Relaxed crystal structures

TlAgS (Pnma), relaxed in optB86b-vdW:
{"group": "Pnma", "cell": {"a": 8.279, "b": 4.465, "c": 7.286}, "sites": [["Tl", "4c", 0.001, 0.25, 0.1857], ["Ag", "4c", 0.1872, 0.25, 0.5851], ["S", "4c", 0.8184, 0.25, 0.5974]]}

KAgS (P63/mmc), relaxed in optB86b-vdW:
{"group": "P6_3/mmc", "cell": {"a": 4.355, "c": 8.936}, "sites": [["K", "2a", 0, 0, 0], ["Ag", "2c", "1/3", "2/3", 0.25], ["S", "2d", "1/3", "2/3", 0.75]]}

TlAgSe (Pnma), relaxed in optB86b-vdW:
{"group": "Pnma", "cell": {"a": 8.232, "b": 4.675, "c": 7.57}, "sites": [["Tl", "4c", -0.0061, 0.25, 0.1791], ["Ag", "4c", 0.1746, 0.25, 0.5875], ["Se", "4c", 0.8184, 0.25, 0.5972]]}

TlAgS (Cmcm), relaxed in optB86b-vdW:
{"group": "Cmcm", "cell": {"a": 6.232, "b": 8.209, "c": 5.971}, "sites": [["Tl", "4c", 0, 0.6336, 0.25], ["Ag", "4a", 0, 0, 0], ["S", "4c", 0, 0.2273, 0.25]]}

CsAgS (Cmcm), relaxed in optB86b-vdW:
{"group": "Cmcm", "cell": {"a": 6.955, "b": 8.688, "c": 6.42}, "sites": [["Cs", "4c", 0, 0.6252, 0.25], ["Ag", "4a", 0, 0, 0], ["S", "4c", 0, 0.2007, 0.25]]}

TlAgS (P21/m), relaxed in optB86b-vdW:
{"group": "P2_1/m", "cell": {"a": 4.401, "b": 5.827, "c": 6.054, "beta": 105.28}, "sites": [["Tl", "2e", 0.3882, 0.25, 0.6322], ["Ag", "2a", 0, 0, 0], ["S", "2e", 0.8064, 0.25, 0.2475]]}

TlAgS (Cmme), relaxed in optB86b-vdW:
{"group": "Cmme", "cell": {"a": 5.849, "b": 5.881, "c": 8.564}, "sites": [["Tl", "4g", 0, 0.25, 0.645], ["Ag", "4c", 0, 0, 0], ["S", "4g", 0, 0.25, 0.2239]]}

Tl2AgAuS2 (P-1), relaxed in optB86b-vdW:
{"group": "P-1", "cell": {"a": 4.376, "b": 6.025, "c": 5.828, "alpha": 88.8, "beta": 91.48, "gamma": 89.84}, "sites": [["Tl", "2i", 0.487, 0.2506, 0.6798], ["Ag", "1a", 0, 0, 0], ["Au", "1c", 0, 0.5, 0], ["S", "2i", 0.9818, 0.2492, 0.3113]]}

Tl2AgCuS2 (P2/m), relaxed in optB86b-vdW:
{"group": "P2/m", "cell": {"a": 5.719, "b": 4.281, "c": 5.895, "beta": 90.27}, "sites": [["Tl", "2m", 0.2559, 0, 0.3186], ["Ag", "1b", 0, 0.5, 0], ["Cu", "1e", 0.5, 0.5, 0], ["S", "2n", 0.2803, 0.5, 0.7018]]}

TlAgSe (P21/m), relaxed in optB86b-vdW:
{"group": "P2_1/m", "cell": {"a": 4.37, "b": 5.844, "c": 6.481, "beta": 108.6}, "sites": [["Tl", "2e", 0.3992, 0.25, 0.6287], ["Ag", "2a", 0, 0, 0], ["Se", "2e", 0.7693, 0.25, 0.2368]]}

TlAgS (Pnma), relaxed in optB86b-vdW:
{"group": "Pnma", "cell": {"a": 8.859, "b": 4.386, "c": 7.296}, "sites": [["Tl", "4c", 0.0001, 0.25, 0.2187], ["Ag", "4c", 0.227, 0.25, 0.5792], ["S", "4c", 0.7976, 0.25, 0.5871]]}

TlAgS (C2/m), relaxed in optB86b-vdW:
{"group": "C2/m", "cell": {"a": 14.518, "b": 5.906, "c": 8.445, "beta": 123.72}, "sites": [["Tl", "4i", 0.1229, 0, 0.7554], ["Tl", "4i", 0.6219, 0, 0.476], ["Ag", "8j", 0.1224, 0.2502, 0.1137], ["S", "4i", 0.1281, 0, 0.3424], ["S", "4i", 0.6338, 0, 0.9012]]}

Tl2AgAuS2 (C2/c), relaxed in r2SCAN:
{"group": "C2/c", "cell": {"a": 10.285, "b": 12.407, "c": 6.045, "beta": 125.56}, "sites": [["Tl", "8f", 0.1456, 0.1278, 0.147], ["Ag", "4e", 0, 0.6089, 0.25], ["Au", "4e", 0, 0.3705, 0.25], ["S", "8f", 0.2174, 0.369, 0.2226]]}
